Relaxed structures: P-1 Ca2V2O7(101) on Ia-3 In2O3(100)

2 cells of Ca2V2O7(101) on 1 of In2O3(100), with [1-1-1] along [001]; the film is strained by +4.8% and −1.6% in the plane and −0.4% along its normal. The learned potential PET-MAD placed the film on the substrate, for up to three pairs of terminations. DFT then relaxed up to 6 Å on each side of the interface, with the rest of the substrate held and the rest of the film rigid, and the same atoms of each slab alone.

The interface (32 Ca, 64 In, 208 O and 32 V atoms), relaxed in r2SCAN+rVV10:
336
Lattice="10.1503 0 0 0 10.1503 0 0 0 60.48" pbc="T T F"
O 9.063 6.175 7.617
In 9.81 7.582 8.825
In 8.007 5.124 9.034
In 4.911 7.549 9.143
O 1.586 8.314 9.268
In 2.464 0.05 9.357
O 6.762 7.004 9.377
O 3.758 1.6 9.722
O 9.254 3.575 9.832
O 6.848 0.972 9.916
O 3.711 6.112 9.923
O 8.887 9.05 9.913
O 6.502 4.15 10.105
O 4.015 9.008 10.223
O 1.096 1.173 10.367
O 9.12 6.37 10.496
In 7.719 2.528 10.943
In 5.231 0.528 11.057
In 2.558 7.486 11.17
In 7.685 7.775 11.22
In 2.567 2.405 11.288
In 5.186 5.231 11.256
In 10.078 9.917 11.341
In 10.044 4.728 11.368
O 6.163 8.992 12.138
O 9.011 1.278 12.23
O 3.969 3.799 12.159
O 1.167 6.225 12.178
O 1.588 8.976 12.423
O 3.58 1.018 12.538
O 1.238 3.496 12.531
O 6.661 6.248 12.476
O 6.303 1.668 12.599
O 8.538 3.937 12.602
O 3.912 6.586 12.624
O 8.939 8.676 12.756
In 7.537 0.091 13.401
In 2.576 5.068 13.41
In 0.34 7.61 13.739
In 5.429 7.638 13.707
In 4.767 2.494 13.758
In 9.784 2.545 13.756
In 7.593 5.089 14.074
In 2.547 10.12 14.064
O 1.201 1.568 14.837
O 6.276 3.507 14.837
O 8.949 6.643 14.837
O 3.874 8.582 14.837
O 8.582 1.111 14.927
O 3.507 3.964 14.927
O 1.568 6.186 14.927
O 6.643 9.04 14.927
O 3.964 1.201 15.294
O 9.04 3.874 15.294
O 6.186 6.276 15.294
O 1.111 8.949 15.294
In 0 0.34 16.264
In 2.538 2.538 16.264
In 7.613 2.538 16.264
In 5.075 4.735 16.264
In 0 5.415 16.264
In 2.538 7.613 16.264
In 7.613 7.613 16.264
In 5.075 9.81 16.264
O 6.186 1.201 17.233
O 1.111 3.874 17.233
O 3.964 6.276 17.233
O 9.04 8.949 17.233
O 1.568 1.111 17.601
O 6.643 3.964 17.601
O 8.582 6.186 17.601
O 3.507 9.04 17.601
O 8.949 1.568 17.691
O 3.874 3.507 17.691
O 1.201 6.643 17.691
O 6.276 8.582 17.691
In 7.613 0 18.461
In 2.538 5.075 18.461
In 0.34 2.538 18.801
In 5.415 2.538 18.801
In 4.735 7.613 18.801
In 9.81 7.613 18.801
In 2.538 0 19.142
In 7.613 5.075 19.142
O 3.874 1.568 19.912
O 8.949 3.507 19.912
O 6.276 6.643 19.912
O 1.201 8.582 19.912
O 6.643 1.111 20.002
O 1.568 3.964 20.002
O 3.507 6.186 20.002
O 8.582 9.04 20.002
O 1.111 1.201 20.369
O 6.186 3.874 20.369
O 9.04 6.276 20.369
O 3.964 8.949 20.369
In 5.075 0.34 21.339
In 2.538 2.538 21.339
In 7.613 2.538 21.339
In 0 4.735 21.339
In 5.075 5.415 21.339
In 2.538 7.613 21.339
In 7.613 7.613 21.339
In 0 9.81 21.339
O 9.04 1.201 22.308
O 3.964 3.874 22.308
O 1.111 6.276 22.308
O 6.186 8.949 22.308
O 3.507 1.111 22.676
O 8.582 3.964 22.676
O 6.643 6.186 22.676
O 1.568 9.04 22.676
O 6.276 1.568 22.766
O 1.201 3.507 22.766
O 3.874 6.643 22.766
O 8.949 8.582 22.766
In 2.56 5.066 23.498
In 7.611 0.016 23.557
In 5.427 7.631 23.841
In 4.725 2.52 23.92
In 9.818 2.517 23.855
In 0.338 7.645 23.871
In 2.562 0.001 24.226
In 7.558 5.06 24.221
O 3.889 8.575 24.877
O 1.196 1.576 25.009
O 6.244 3.53 25.037
O 1.591 6.21 24.988
O 6.63 9.043 25.041
O 8.624 1.133 25.108
O 3.466 3.95 25.086
O 8.912 6.623 25.108
O 9.036 3.891 25.402
O 1.11 8.98 25.367
O 3.981 1.207 25.507
O 6.15 6.299 25.471
In 0.103 5.382 26.229
In 2.602 7.625 26.335
In 2.451 2.502 26.438
In 7.684 2.576 26.406
In 4.958 4.857 26.435
In 7.574 7.676 26.421
In 0.057 0.316 26.463
In 5.043 9.682 26.495
O 6.344 1.11 27.283
O 9.031 8.956 27.28
O 0.983 3.939 27.417
O 3.582 6.097 27.445
O 0.862 6.991 27.468
O 3.346 9.119 27.503
O 3.703 3.487 27.836
O 6.644 4.027 27.754
O 6.333 8.546 27.836
O 1.484 1.132 27.891
O 8.89 1.665 28.037
In 5.33 2.511 28.367
In 7.707 9.996 28.498
In 2.343 5.025 28.72
O 8.747 6.38 28.764
V 0.043 7.263 28.994
In 0.396 2.438 29.131
O 4.404 0.783 29.439
Ca 2.441 9.598 29.352
O 0.057 8.847 29.699
Ca 7.855 4.528 29.756
O 1.173 6.444 29.971
O 1.589 3.738 30.147
O 6.893 0.137 30.482
O 5.85 2.755 30.45
V 5.487 1.062 30.68
O 9.011 2.684 30.814
O 3.599 8.345 31.027
O 1.738 0.669 31.271
O 6.644 5.633 31.292
O 9.279 5.373 31.695
Ca 0.081 9.098 32.013
Ca 5.084 4.222 32.136
O 8.201 7.906 32.084
O 4.693 0.638 32.154
O 3.47 5.828 32.216
O 3.063 2.861 32.265
Ca 1.315 4.644 32.268
V 7.949 6.217 32.27
V 2.924 1.219 32.353
V 8.689 2.309 32.488
V 3.485 7.53 32.456
O 8.788 0.641 32.688
Ca 6.742 9.442 32.921
O 7.08 2.737 33.011
O 1.893 7.942 33.083
O 9.862 3.031 33.538
O 4.755 8.058 33.568
O 2.51 0.728 33.902
O 7.619 5.792 33.898
O 5.107 3.796 34.296
O 10.098 8.848 34.287
O 0.79 5.893 34.4
O 5.912 0.783 34.544
O 2.408 3.554 34.849
V 1.096 7.48 34.842
V 6.18 2.406 34.869
O 7.444 8.579 34.881
Ca 0.869 1.672 35.2
Ca 5.961 6.686 35.213
Ca 9.059 4.679 35.342
Ca 3.984 9.754 35.342
O 7.576 2.721 35.71
V 3.809 3.824 35.671
O 2.501 7.796 35.71
V 8.884 8.899 35.671
O 9.234 0.332 36.068
O 4.158 5.407 36.068
O 4.91 2.475 36.233
O 9.986 7.55 36.233
O 2.261 0.47 36.727
O 7.336 5.545 36.727
O 0.099 3.228 36.806
O 5.174 8.303 36.806
O 2.879 3.403 37.447
O 7.955 8.478 37.447
O 6.341 0.506 37.737
Ca 8.439 1.767 37.691
O 1.266 5.581 37.737
Ca 3.364 6.842 37.691
V 1.283 3.914 37.892
V 6.358 8.99 37.892
V 1.832 0.066 38.333
V 6.907 5.141 38.333
Ca 4.821 2.212 38.53
O 6.922 3.475 38.491
Ca 9.896 7.287 38.53
O 1.847 8.55 38.491
O 0.232 0.577 38.781
O 5.307 5.652 38.781
O 3.016 0.753 39.419
O 8.091 5.828 39.419
O 0.857 3.513 39.501
O 5.932 8.588 39.501
O 8.351 1.504 39.986
O 3.275 6.579 39.986
O 4.043 3.644 40.163
O 9.119 8.719 40.163
V 9.462 0.156 40.545
O 5.685 1.263 40.519
V 4.387 5.231 40.545
O 0.61 6.338 40.519
Ca 9.284 4.382 40.882
Ca 4.209 9.457 40.882
Ca 2.181 2.374 41.061
Ca 7.256 7.449 41.061
O 0.698 0.416 41.429
V 7.081 1.519 41.39
O 5.773 5.491 41.429
V 2.006 6.594 41.39
O 7.431 3.103 41.786
O 2.355 8.178 41.786
O 8.182 0.171 41.952
O 3.107 5.246 41.952
O 0.458 3.241 42.446
O 5.533 8.316 42.446
O 3.371 0.924 42.525
O 8.446 5.999 42.525
O 6.151 1.099 43.166
O 1.076 6.174 43.166
Ca 6.636 4.538 43.41
Ca 1.561 9.613 43.41
O 4.538 3.277 43.456
O 9.613 8.352 43.456
V 4.555 1.61 43.611
V 9.63 6.685 43.611
V 0.029 2.837 44.052
V 5.104 7.912 44.052
O 0.044 1.171 44.21
Ca 3.018 4.983 44.249
O 5.119 6.246 44.21
Ca 8.093 10.058 44.249
O 8.579 3.348 44.5
O 3.504 8.423 44.5
O 1.213 3.524 45.138
O 6.288 8.599 45.138
O 4.129 1.209 45.22
O 9.204 6.284 45.22
O 6.548 4.275 45.705
O 1.472 9.35 45.705
O 7.316 1.339 45.882
O 2.24 6.414 45.882
O 3.882 4.034 46.237
O 8.957 9.109 46.237
V 7.659 2.927 46.264
V 2.584 8.002 46.264
Ca 2.406 2.078 46.601
Ca 7.481 7.153 46.601
Ca 5.453 0.07 46.78
Ca 0.378 5.145 46.78
O 9.054 3.21 47.125
V 5.287 4.354 47.08
O 3.979 8.285 47.125
V 0.211 9.429 47.08
O 0.509 0.894 47.418
O 5.585 5.969 47.418
O 6.396 2.999 47.672
O 1.321 8.075 47.672
O 3.767 0.923 48.113
O 8.842 5.998 48.113
O 1.604 3.693 48.237
O 6.679 8.769 48.237
O 4.432 4.029 48.888
O 9.508 9.104 48.888
O 7.729 1.071 49.21
Ca 9.919 2.21 49.192
O 2.654 6.146 49.21
Ca 4.844 7.285 49.192
V 2.772 4.461 49.293
V 7.847 9.536 49.293
V 3.438 0.512 49.715
V 8.514 5.587 49.715
Ca 6.329 2.805 49.947
O 8.568 3.932 49.941
Ca 1.254 7.88 49.947
O 3.492 9.007 49.941
O 1.744 0.919 50.093
O 6.819 5.994 50.093
O 4.558 1.36 50.688
O 9.633 6.435 50.688
O 2.413 3.966 50.838
O 7.488 9.041 50.838
O 9.761 1.537 51.529
O 4.686 6.612 51.529
V 0.952 0.616 51.736
V 6.028 5.691 51.736
O 5.618 4.005 51.892
O 0.543 9.08 51.892
Ca 3.632 2.775 52.185
Ca 8.707 7.85 52.185
O 2.034 1.26 52.845
O 7.11 6.335 52.845

The strained slab of P-1 Ca2V2O7(101) alone (32 Ca, 112 O and 32 V atoms), relaxed in r2SCAN+rVV10:
176
Lattice="10.1503 0 0 0 10.1503 0 0 0 38.4" pbc="T T F"
O 4.346 0.398 7.34
O 9.42 5.474 7.34
Ca 7.796 3.974 7.929
Ca 2.721 9.049 7.928
O 5.82 2.74 8.283
O 0.745 7.816 8.283
V 5.426 1.052 8.448
V 0.351 6.127 8.448
O 6.776 0.144 8.652
O 1.7 5.219 8.651
O 9.01 2.822 9.321
O 3.935 7.897 9.321
O 1.851 0.295 9.475
O 6.926 5.37 9.476
O 4.647 0.779 10.101
O 9.723 5.855 10.101
O 2.874 2.823 10.229
Ca 5.125 3.953 10.223
O 7.949 7.898 10.229
Ca 0.05 9.028 10.223
V 2.942 1.167 10.465
V 8.017 6.242 10.465
O 8.816 0.616 10.949
V 8.684 2.303 10.869
O 3.74 5.691 10.95
V 3.609 7.378 10.869
Ca 1.546 4.55 10.991
Ca 6.622 9.625 10.991
O 7.024 2.725 11.283
O 1.949 7.8 11.283
O 9.851 3.068 11.93
O 4.776 8.143 11.93
O 2.608 0.765 12.068
O 7.683 5.841 12.068
O 5.069 3.748 12.487
O 10.144 8.823 12.487
O 5.884 0.775 12.76
O 0.809 5.85 12.76
O 2.413 3.542 13.042
O 7.488 8.618 13.042
V 6.183 2.393 13.085
V 1.107 7.468 13.085
Ca 0.906 1.643 13.424
Ca 5.982 6.718 13.424
Ca 9.067 4.679 13.562
Ca 3.992 9.754 13.562
O 7.583 2.721 13.93
V 3.816 3.824 13.892
O 2.508 7.796 13.93
V 8.891 8.899 13.892
O 9.241 0.333 14.288
O 4.166 5.408 14.288
O 4.918 2.476 14.453
O 9.993 7.551 14.453
O 2.269 0.471 14.947
O 7.344 5.546 14.947
O 0.107 3.229 15.026
O 5.182 8.304 15.026
O 2.887 3.404 15.667
O 7.962 8.479 15.667
Ca 8.447 1.768 15.911
Ca 3.372 6.843 15.911
O 6.349 0.507 15.957
O 1.274 5.582 15.957
V 1.29 3.915 16.113
V 6.365 8.99 16.113
V 1.84 0.067 16.553
V 6.915 5.142 16.553
O 6.93 3.476 16.711
O 1.855 8.551 16.711
Ca 4.829 2.213 16.75
Ca 9.904 7.288 16.75
O 0.24 0.578 17.001
O 5.315 5.653 17.001
O 3.024 0.754 17.639
O 8.099 5.829 17.639
O 0.864 3.514 17.721
O 5.94 8.589 17.721
O 8.358 1.505 18.206
O 3.283 6.58 18.206
O 4.051 3.644 18.384
O 9.126 8.72 18.384
O 5.693 1.263 18.739
O 0.618 6.339 18.739
V 9.469 0.157 18.766
V 4.394 5.232 18.766
Ca 9.292 4.383 19.102
Ca 4.217 9.458 19.102
Ca 2.189 2.375 19.281
Ca 7.264 7.45 19.281
O 0.705 0.417 19.649
V 7.088 1.52 19.61
O 5.78 5.492 19.649
V 2.013 6.595 19.61
O 7.438 3.104 20.007
O 2.363 8.179 20.007
O 8.19 0.171 20.172
O 3.115 5.247 20.172
O 3.379 0.924 20.745
O 0.466 3.241 20.666
O 8.454 6 20.745
O 5.541 8.316 20.666
O 6.159 1.099 21.386
O 1.084 6.175 21.386
Ca 6.644 4.538 21.63
Ca 1.569 9.614 21.63
O 4.546 3.278 21.676
O 9.621 8.353 21.676
V 4.562 1.611 21.831
V 9.637 6.686 21.831
V 0.036 2.838 22.272
V 5.112 7.913 22.272
O 0.051 1.172 22.43
O 5.127 6.247 22.43
Ca 3.026 4.984 22.469
Ca 8.101 10.059 22.469
O 8.587 3.348 22.72
O 3.512 8.424 22.72
O 4.137 1.209 23.44
O 1.22 3.525 23.358
O 9.212 6.285 23.44
O 6.296 8.6 23.358
O 6.555 4.276 23.925
O 1.48 9.351 23.925
O 7.323 1.34 24.102
O 2.248 6.415 24.102
V 7.666 2.928 24.485
O 3.89 4.034 24.458
V 2.591 8.003 24.485
O 8.965 9.109 24.458
Ca 2.414 2.079 24.821
Ca 7.489 7.154 24.821
Ca 5.461 0.071 25
Ca 0.386 5.146 25
O 9.062 3.211 25.345
V 5.294 4.355 25.3
O 3.986 8.286 25.345
V 0.219 9.43 25.3
O 0.517 0.895 25.639
O 5.592 5.97 25.639
O 6.403 3 25.892
O 1.328 8.075 25.892
O 3.774 0.924 26.333
O 8.849 5.999 26.333
O 1.612 3.694 26.457
O 6.687 8.769 26.457
O 4.44 4.03 27.108
O 9.515 9.105 27.108
O 7.737 1.071 27.43
Ca 9.927 2.21 27.412
O 2.662 6.147 27.43
Ca 4.852 7.286 27.412
V 2.78 4.462 27.513
V 7.855 9.537 27.513
V 3.446 0.512 27.935
V 8.521 5.588 27.935
Ca 6.336 2.806 28.167
O 8.575 3.932 28.161
Ca 1.261 7.881 28.167
O 3.5 9.008 28.161
O 1.751 0.919 28.313
O 6.826 5.995 28.313
O 4.566 1.361 28.908
O 9.641 6.436 28.908
O 2.42 3.967 29.058
O 7.495 9.042 29.058
O 9.769 1.538 29.749
O 4.694 6.613 29.749
V 0.96 0.617 29.956
V 6.035 5.692 29.956
O 5.626 4.005 30.112
O 0.551 9.081 30.112
Ca 3.639 2.776 30.405
Ca 8.715 7.851 30.405
O 2.042 1.261 31.065
O 7.117 6.336 31.065

The interface (32 Ca, 64 In, 208 O and 32 V atoms), relaxed in r2SCAN+rVV10:
336
Lattice="10.1503 0 0 0 10.1503 0 0 0 60.48" pbc="T T F"
O 6.409 3.886 7.362
O 8.836 6.259 7.361
In 5.575 2.577 8.57
In 7.619 5.078 8.593
In 9.663 7.572 8.57
In 2.544 0 9.122
O 3.721 1.761 9.264
O 1.368 8.387 9.261
O 6.556 1.081 9.628
O 8.963 3.626 9.604
O 6.267 6.527 9.601
O 8.681 9.07 9.625
O 1.162 1.143 10.109
O 3.92 9.009 10.114
O 6.185 3.774 10.212
O 9.039 6.376 10.209
In 7.704 2.471 10.873
In 7.526 7.684 10.871
In 5.189 0.315 10.976
In 2.545 2.448 11.025
In 2.536 7.704 11.026
In 10.041 9.839 10.975
In 9.93 4.764 11.057
In 5.3 5.39 11.053
O 3.901 3.886 11.889
O 1.177 6.267 11.891
O 9.044 1.218 11.975
O 6.186 8.935 11.975
O 1.169 3.529 12.228
O 3.909 6.622 12.229
O 3.561 1.08 12.281
O 1.516 9.072 12.281
O 6.309 1.545 12.432
O 8.54 3.906 12.408
O 6.691 6.246 12.406
O 8.921 8.608 12.432
In 2.538 5.075 13.137
In 7.613 0.001 13.191
In 4.769 2.532 13.495
In 9.796 2.534 13.512
In 0.306 7.62 13.496
In 5.43 7.617 13.511
In 2.538 0 13.855
In 7.613 5.076 13.884
O 1.201 1.568 14.613
O 6.276 3.507 14.613
O 8.949 6.643 14.613
O 3.874 8.582 14.613
O 8.582 1.111 14.703
O 3.507 3.964 14.703
O 1.568 6.186 14.703
O 6.643 9.04 14.703
O 3.964 1.201 15.07
O 9.04 3.874 15.07
O 6.186 6.276 15.07
O 1.111 8.949 15.07
In 0 0.34 16.04
In 2.538 2.538 16.04
In 7.613 2.538 16.04
In 5.075 4.735 16.04
In 0 5.415 16.04
In 2.538 7.613 16.04
In 7.613 7.613 16.04
In 5.075 9.81 16.04
O 6.186 1.201 17.009
O 1.111 3.874 17.009
O 3.964 6.276 17.009
O 9.04 8.949 17.009
O 1.568 1.111 17.376
O 6.643 3.964 17.376
O 8.582 6.186 17.376
O 3.507 9.04 17.376
O 8.949 1.568 17.466
O 3.874 3.507 17.466
O 1.201 6.643 17.466
O 6.276 8.582 17.466
In 7.613 0 18.237
In 2.538 5.075 18.237
In 0.34 2.538 18.577
In 5.415 2.538 18.577
In 4.735 7.613 18.577
In 9.81 7.613 18.577
In 2.538 0 18.918
In 7.613 5.075 18.918
O 3.874 1.568 19.688
O 8.949 3.507 19.688
O 6.276 6.643 19.688
O 1.201 8.582 19.688
O 6.643 1.111 19.778
O 1.568 3.964 19.778
O 3.507 6.186 19.778
O 8.582 9.04 19.778
O 1.111 1.201 20.145
O 6.186 3.874 20.145
O 9.04 6.276 20.145
O 3.964 8.949 20.145
In 5.075 0.34 21.115
In 2.538 2.538 21.115
In 7.613 2.538 21.115
In 0 4.735 21.115
In 5.075 5.415 21.115
In 2.538 7.613 21.115
In 7.613 7.613 21.115
In 0 9.81 21.115
O 9.04 1.201 22.084
O 3.964 3.874 22.084
O 1.111 6.276 22.084
O 6.186 8.949 22.084
O 3.507 1.111 22.451
O 6.276 1.568 22.542
O 1.201 3.507 22.542
O 8.582 3.964 22.451
O 6.643 6.186 22.451
O 3.874 6.643 22.542
O 8.949 8.582 22.542
O 1.568 9.04 22.451
In 2.571 5.057 23.314
In 7.603 10.14 23.289
In 9.853 2.509 23.636
In 0.347 7.61 23.629
In 4.721 2.528 23.681
In 5.386 7.616 23.666
In 7.554 5.066 24.007
In 2.544 10.135 23.98
O 3.823 8.556 24.744
O 8.656 1.046 24.807
O 1.244 1.559 24.759
O 3.514 3.913 24.848
O 1.569 6.198 24.771
O 6.628 9.05 24.841
O 6.258 3.517 24.916
O 8.936 6.615 24.852
O 3.981 1.147 25.195
O 8.974 3.861 25.203
O 6.173 6.305 25.238
O 1.071 8.936 25.185
In 0.11 5.316 26.028
In 7.636 2.398 26.072
In 7.677 7.714 26.119
In 0.068 0.344 26.198
In 4.999 9.759 26.225
In 2.643 2.401 26.296
In 4.997 4.74 26.292
In 2.403 7.644 26.259
O 6.281 1.106 26.967
O 1.069 3.743 27.017
O 3.558 6.096 27.079
O 9.099 8.962 27.257
O 0.787 6.617 27.485
O 3.705 8.759 27.541
O 1.555 0.955 27.576
O 8.981 1.678 27.59
O 6.459 8.485 27.65
O 3.905 3.429 27.659
O 6.035 5.407 28.067
In 7.604 0.039 28.152
In 2.304 4.93 28.315
In 4.973 7.209 28.315
In 0.526 2.386 28.696
Ca 0.383 8.272 29.174
Ca 5.415 3.66 29.447
O 6.951 1.925 29.517
O 2.217 6.921 29.5
O 1.652 3.65 29.803
O 8.316 9.854 30.202
O 3.796 5.014 30.442
O 4.647 7.598 30.484
V 8.064 1.4 30.624
O 9.476 2.284 30.554
V 3.304 6.595 30.713
O 1.288 9.671 31.072
O 9.77 7.234 31.204
O 6.635 4.583 31.252
O 4.592 2.196 31.352
Ca 2.665 3.493 31.914
O 5.628 9.869 32.129
O 7.417 1.764 32.215
O 0.549 4.837 32.222
O 2.428 6.894 32.23
Ca 7.989 8.5 32.16
V 5.62 1.373 32.391
V 0.631 6.489 32.352
V 1.173 0.098 32.623
O 1.299 1.794 32.683
V 6.325 5.183 32.752
O 6.482 6.889 32.787
Ca 9.394 3.083 32.996
Ca 4.403 8.179 33.075
O 4.656 4.826 33.204
O 9.669 9.892 33.177
O 2.386 9.547 33.699
O 7.497 4.458 33.846
O 0.104 6.95 33.887
O 5.227 1.756 33.982
O 2.655 3.811 34.357
O 7.73 8.891 34.381
O 8.64 1.72 34.713
O 3.55 6.787 34.722
V 8.9 0.09 34.971
O 0.032 4.062 34.961
V 3.828 5.148 34.955
O 5.092 9.143 34.991
Ca 3.559 0.864 35.307
Ca 8.677 5.916 35.323
Ca 6.701 2.876 35.458
Ca 1.626 7.951 35.458
V 1.45 3.731 35.788
O 5.217 4.834 35.826
V 6.525 8.806 35.788
O 0.142 9.909 35.826
O 1.8 2.147 36.184
O 6.875 7.223 36.184
O 7.627 0.004 36.349
O 2.552 5.079 36.349
O 4.978 2.009 36.843
O 10.053 7.085 36.843
O 7.891 4.326 36.922
O 2.816 9.401 36.922
O 0.521 4.151 37.563
O 5.596 9.226 37.563
Ca 1.006 0.712 37.807
Ca 6.081 5.787 37.807
O 9.058 1.973 37.853
O 3.983 7.048 37.853
V 9.074 3.64 38.009
V 3.999 8.715 38.009
V 4.548 2.413 38.449
V 9.624 7.488 38.449
Ca 7.538 0.267 38.646
O 4.564 4.079 38.607
Ca 2.463 5.342 38.646
O 9.639 9.154 38.607
O 2.949 1.902 38.897
O 8.024 6.978 38.897
O 5.733 1.726 39.535
O 0.657 6.801 39.535
O 8.649 4.041 39.617
O 3.574 9.117 39.617
O 0.917 0.975 40.102
O 5.992 6.05 40.102
O 1.685 3.911 40.28
O 6.76 8.986 40.28
O 8.402 1.216 40.635
O 3.327 6.292 40.635
V 2.028 2.323 40.662
V 7.103 7.398 40.662
Ca 6.926 3.172 40.998
Ca 1.851 8.247 40.998
Ca 4.898 0.105 41.177
Ca 9.973 5.18 41.177
V 9.797 0.96 41.507
O 3.414 2.063 41.545
V 4.722 6.035 41.507
O 8.489 7.138 41.545
O 5.072 4.452 41.903
O 10.147 9.527 41.903
O 0.749 2.308 42.068
O 5.824 7.384 42.068
O 6.088 1.555 42.641
O 8.25 4.314 42.562
O 1.013 6.631 42.641
O 3.175 9.389 42.562
O 8.868 1.38 43.282
O 3.793 6.456 43.282
Ca 4.278 3.017 43.526
Ca 9.353 8.092 43.526
O 2.18 4.277 43.572
O 7.255 9.352 43.572
V 7.271 0.869 43.728
V 2.196 5.944 43.728
V 7.821 4.717 44.168
V 2.745 9.792 44.168
O 2.761 1.308 44.326
O 7.836 6.383 44.326
Ca 0.66 2.571 44.365
Ca 5.735 7.646 44.365
O 6.221 4.207 44.616
O 1.146 9.282 44.616
O 6.846 1.27 45.336
O 9.005 4.031 45.254
O 1.77 6.346 45.336
O 3.93 9.106 45.254
O 4.189 3.279 45.821
O 9.264 8.354 45.821
O 10.032 1.14 45.999
O 4.957 6.215 45.999
O 1.524 3.521 46.354
V 5.3 4.627 46.381
O 6.599 8.596 46.354
V 0.225 9.702 46.381
Ca 5.123 0.401 46.717
Ca 0.048 5.476 46.717
Ca 8.17 2.409 46.896
Ca 3.095 7.484 46.896
V 2.928 3.2 47.197
O 6.695 4.344 47.241
V 8.003 8.275 47.197
O 1.62 9.419 47.241
O 3.226 1.585 47.535
O 8.301 6.66 47.535
O 4.037 4.555 47.788
O 9.112 9.63 47.788
O 6.483 1.556 48.229
O 1.408 6.631 48.229
O 9.396 3.861 48.353
O 4.321 8.936 48.353
O 2.074 3.525 49.005
O 7.149 8.601 49.005
Ca 2.486 0.27 49.308
O 0.296 1.408 49.326
Ca 7.561 5.345 49.308
O 5.371 6.484 49.326
V 0.414 3.093 49.409
V 5.489 8.168 49.409
V 6.155 1.968 49.831
V 1.08 7.043 49.831
O 6.209 3.623 50.057
Ca 3.97 4.749 50.063
O 1.134 8.698 50.057
Ca 9.045 9.825 50.063
O 4.46 1.56 50.209
O 9.535 6.636 50.209
O 7.275 1.119 50.804
O 2.2 6.194 50.804
O 0.054 3.589 50.955
O 5.129 8.664 50.955
O 2.327 0.942 51.645
O 7.403 6.017 51.645
V 3.669 1.863 51.852
V 8.744 6.939 51.852
O 3.26 3.55 52.008
O 8.335 8.625 52.008
Ca 1.273 4.779 52.301
Ca 6.348 9.854 52.301
O 4.751 1.219 52.961
O 9.826 6.294 52.961
